Relaxed crystal structures

CuNiHfO4 (P4/nmm), relaxed in r2SCAN+U:
{"group": "P4/nmm", "origin": 2, "cell": {"a": 3.736, "c": 11.122}, "sites": [["Cu", "2a", 0.75, 0.25, 0], ["Ni", "2c", 0.25, 0.25, 0.2267], ["Hf", "2c", 0.25, 0.25, 0.6129], ["O", "2b", 0.75, 0.25, 0.5], ["O", "2c", 0.25, 0.25, 0.0452], ["O", "4f", 0.75, 0.25, 0.2759]]}

CuNiHfO4 (P4122), relaxed in r2SCAN+U:
{"group": "P4_122", "cell": {"a": 6.237, "c": 8.162}, "sites": [["Hf", "4a", 0, 0.2784, 0], ["Ni", "4b", 0.5, 0.2683, 0], ["Cu", "4c", 0.2495, 0.2495, 0.375], ["O", "8d", -0.0372, 0.2457, 0.2517], ["O", "8d", 0.5133, 0.2529, 0.2531]]}

CuNiHfO4 (P2/c), relaxed in r2SCAN+U:
{"group": "P2/c", "cell": {"a": 24.803, "b": 5.734, "c": 5.34, "beta": 95.39}, "sites": [["Hf", "2e", 0, 0.1717, 0.25], ["Hf", "4g", 0.0982, 0.3278, 0.7925], ["Hf", "4g", 0.1954, 0.1757, 0.34], ["Cu", "4g", 0.2994, 0.3663, 0.104], ["Cu", "4g", 0.3022, 0.8669, 0.1232], ["Ni", "4g", 0.401, 0.3755, 0.4022], ["Ni", "4g", 0.4022, 0.8731, 0.4001], ["Cu", "2f", 0.5, 0.6224, 0.25], ["Ni", "2f", 0.5, 0.1278, 0.25], ["O", "4g", 0.0542, 0.3884, 0.4444], ["O", "4g", 0.0441, 0.1111, 0.9414], ["O", "4g", 0.1523, 0.1101, 0.6501], ["O", "4g", 0.1428, 0.3922, 0.1363], ["O", "4g", 0.2537, 0.3805, 0.4954], ["O", "4g", 0.2445, 0.0988, 1.0518], ["O", "4g", 0.3552, 0.3782, 0.6993], ["O", "4g", 0.3543, 0.8768, 0.6937], ["O", "4g", 0.4484, 0.378, 0.1084], ["O", "4g", 0.4512, 0.8724, 0.0902]]}

HfO2 (Pbcn), relaxed in r2SCAN+U:
{"group": "Pbcn", "cell": {"a": 4.904, "b": 5.741, "c": 5.223}, "sites": [["Hf", "4c", 0, 0.1779, 0.25], ["O", "8d", 0.2747, 0.3928, 0.4222]]}

CuNiHfO4 (P-1), relaxed in r2SCAN+U:
{"group": "P-1", "cell": {"a": 3.175, "b": 4.903, "c": 44.11, "alpha": 88.55, "beta": 89.69, "gamma": 90.2}, "sites": [["Hf", "1a", 0, 0, 0], ["Hf", "2i", 0.4959, 0.4875, 0.0548], ["Hf", "2i", -0.0083, 0.9758, 0.1095], ["Hf", "2i", 0.4878, 0.4627, 0.1642], ["Hf", "2i", -0.0173, 0.958, 0.2184], ["Cu", "2i", 0.1606, 0.534, 0.2755], ["Cu", "2i", 0.6265, 0.0486, 0.2777], ["Cu", "2i", 0.1258, 0.0797, 0.3349], ["Cu", "2i", 0.6289, 0.5824, 0.3348], ["Cu", "1b", 0, 0, 0.5], ["Ni", "2i", -0.0418, 0.6897, 0.3911], ["Ni", "2i", 0.4579, 0.1897, 0.3911], ["Ni", "2i", 0.9484, 0.3525, 0.4453], ["Ni", "2i", 0.4602, 0.8531, 0.4455], ["Ni", "1h", 0.5, 0.5, 0.5], ["O", "2i", 0.4977, 0.8016, 0.0217], ["O", "2i", -0.0032, 0.2991, 0.033], ["O", "2i", -0.0051, 0.6752, 0.0765], ["O", "2i", 0.494, 0.172, 0.0877], ["O", "2i", 0.4894, 0.7788, 0.1315], ["O", "2i", -0.0113, 0.2775, 0.1421], ["O", "2i", -0.0129, 0.638, 0.1871], ["O", "2i", 0.4824, 0.1334, 0.1955], ["O", "2i", 0.4771, 0.777, 0.2446], ["O", "2i", -0.0128, 0.2465, 0.2502], ["O", "2i", 0.3199, 0.8079, 0.3052], ["O", "2i", 0.8341, 0.318, 0.3064], ["O", "2i", 0.9355, 0.3512, 0.3651], ["O", "2i", 0.4324, 0.8518, 0.3647], ["O", "2i", 0.955, 0.0203, 0.4182], ["O", "2i", 0.461, 0.5225, 0.4183], ["O", "2i", 0.9709, 0.6849, 0.4731], ["O", "2i", 0.4148, 0.1873, 0.4713]]}

CuNiHfO4 (P1), relaxed in r2SCAN+U:
{"group": "P1", "cell": {"a": 5.396, "b": 5.127, "c": 9.937, "alpha": 82.43, "beta": 89.85, "gamma": 121.6}, "sites": [["Hf", "1a", 0.981, 0.955, 0.136], ["Hf", "1a", 0.2774, 0.5333, 0.3889], ["Hf", "1a", 0.5631, 0.1196, 0.6199], ["Ni", "1a", 0.3365, 0.6531, 0.1026], ["Ni", "1a", 0.6225, 0.235, 0.3291], ["Ni", "1a", 0.9086, 0.8096, 0.5956], ["Cu", "1a", 0.0882, 0.6971, 0.866], ["Cu", "1a", 0.4484, 0.3846, 0.8664], ["Cu", "1a", 0.8059, 0.0595, 0.862], ["O", "1a", 0.2975, -0.0116, -0.009], ["O", "1a", 0.0382, 0.3357, -0.01], ["O", "1a", 0.6756, 0.6949, -0.0042], ["O", "1a", 0.6184, 0.9012, 0.2406], ["O", "1a", 1.0078, 0.6008, 0.2403], ["O", "1a", 0.2965, 0.2783, 0.24], ["O", "1a", 0.2773, 0.8606, 0.4837], ["O", "1a", 0.8963, 0.1729, 0.4836], ["O", "1a", 0.5919, 0.4884, 0.4839], ["O", "1a", 0.5876, 0.7693, 0.7327], ["O", "1a", 0.8625, 0.4272, 0.7351], ["O", "1a", 0.2144, 0.0652, 0.7317]]}

CuNiHfO4 (P2/c), relaxed in r2SCAN+U:
{"group": "P2/c", "cell": {"a": 24.525, "b": 5.776, "c": 5.346, "beta": 94.11}, "sites": [["Hf", "2e", 0, 0.1693, 0.25], ["Hf", "4g", 0.0986, 0.331, 0.7828], ["Hf", "4g", 0.1963, 0.17, 0.3187], ["Ni", "4g", 0.3, 0.3716, 0.1164], ["Cu", "4g", 0.3027, 0.8698, 0.1349], ["Cu", "4g", 0.4006, 0.3746, 0.4358], ["Ni", "4g", 0.401, 0.8751, 0.4364], ["Ni", "2f", 0.5, 0.6245, 0.25], ["Cu", "2f", 0.5, 0.1246, 0.25], ["O", "4g", 0.0544, 0.387, 0.4375], ["O", "4g", 0.0444, 0.1123, 0.9358], ["O", "4g", 0.153, 0.1135, 0.6355], ["O", "4g", 0.1438, 0.3913, 0.1213], ["O", "4g", 0.2584, 0.368, 0.4509], ["O", "4g", 0.2453, 0.094, 0.0239], ["O", "4g", 0.3481, 0.378, 0.8005], ["O", "4g", 0.3539, 0.8748, 0.7561], ["O", "4g", 0.4533, 0.3749, 0.0727], ["O", "4g", 0.4473, 0.875, 0.114]]}

CuNiHfO4 (Pc), relaxed in r2SCAN+U:
{"group": "Pc", "cell": {"a": 24.868, "b": 5.732, "c": 5.354, "beta": 96}, "sites": [["Hf", "2a", 0, 0.1707, 0.25], ["Hf", "2a", 0.0979, 0.3286, 0.797], ["Hf", "2a", 0.1949, 0.1747, 0.3492], ["Hf", "2a", 0.8051, 0.1716, 0.1509], ["Hf", "2a", 0.9021, 0.3297, 0.702], ["Cu", "2a", 0.2986, 0.3667, 0.1168], ["Cu", "2a", 0.3017, 0.8662, 0.1363], ["Cu", "2a", 0.5015, 0.3756, 0.6991], ["Cu", "2a", 0.5019, 0.875, 0.6995], ["Cu", "2a", 0.6999, 0.8688, 0.3213], ["Ni", "2a", 0.4009, 0.3743, 0.4167], ["Ni", "2a", 0.4009, 0.8743, 0.4181], ["Ni", "2a", 0.6031, 0.373, 0.9795], ["Ni", "2a", 0.6018, 0.876, 0.9808], ["Ni", "2a", 0.702, 0.3685, 0.3386], ["O", "2a", 0.0539, 0.3879, 0.4468], ["O", "2a", 0.0438, 0.1116, 0.943], ["O", "2a", 0.1518, 0.1106, 0.6571], ["O", "2a", 0.1423, 0.3916, 0.143], ["O", "2a", 0.253, 0.38, 0.5066], ["O", "2a", 0.2437, 0.0978, 0.0635], ["O", "2a", 0.3549, 0.3805, 0.7099], ["O", "2a", 0.3529, 0.875, 0.7086], ["O", "2a", 0.448, 0.3735, 0.1252], ["O", "2a", 0.4475, 0.8758, 0.1261], ["O", "2a", 0.556, 0.3767, 0.2706], ["O", "2a", 0.555, 0.8728, 0.2744], ["O", "2a", 0.6511, 0.3739, 0.6714], ["O", "2a", 0.6494, 0.8804, 0.6899], ["O", "2a", 0.7429, 0.3734, 0.0163], ["O", "2a", 0.7569, 0.0945, 0.4383], ["O", "2a", 0.848, 0.1125, 0.8417], ["O", "2a", 0.8572, 0.3921, 0.3576], ["O", "2a", 0.9458, 0.3876, 0.0532], ["O", "2a", 0.9559, 0.1117, 0.5562]]}

CuNiHfO4 (P-1), relaxed in r2SCAN+U:
{"group": "P-1", "cell": {"a": 3.226, "b": 5.169, "c": 26.57, "alpha": 94.33, "beta": 93.06, "gamma": 91.38}, "sites": [["Cu", "1a", 0, 0, 0], ["Cu", "1g", 0, 0.5, 0.5], ["Cu", "2i", 0.0741, 0.1882, 0.8213], ["Cu", "2i", 0.452, 0.9046, 0.0903], ["Ni", "2i", 0.1787, 0.3518, 0.1341], ["Ni", "2i", 0.182, 0.8829, 0.3023], ["Ni", "2i", 0.2723, 0.5471, 0.9551], ["Hf", "2i", 0.2479, 0.9488, 0.4413], ["Hf", "2i", 0.2919, 0.5404, 0.6344], ["Hf", "2i", 0.3483, 0.6978, 0.76], ["O", "2i", 0.1435, 0.0348, 0.2352], ["O", "2i", 0.1437, 0.4977, 0.2063], ["O", "2i", 0.2162, 0.2589, 0.3973], ["O", "2i", 0.2204, 0.7362, 0.3704], ["O", "2i", 0.2288, 0.6966, 0.0293], ["O", "2i", 0.2274, 0.208, 0.0605], ["O", "2i", 0.2385, 0.8396, 0.5219], ["O", "2i", 0.2543, 0.3237, 0.5564], ["O", "2i", 0.3121, 0.8525, 0.6876], ["O", "2i", 0.3166, 0.3985, 0.881], ["O", "2i", 0.3251, 0.3876, 0.707], ["O", "2i", 0.3277, 0.8862, 0.8482]]}
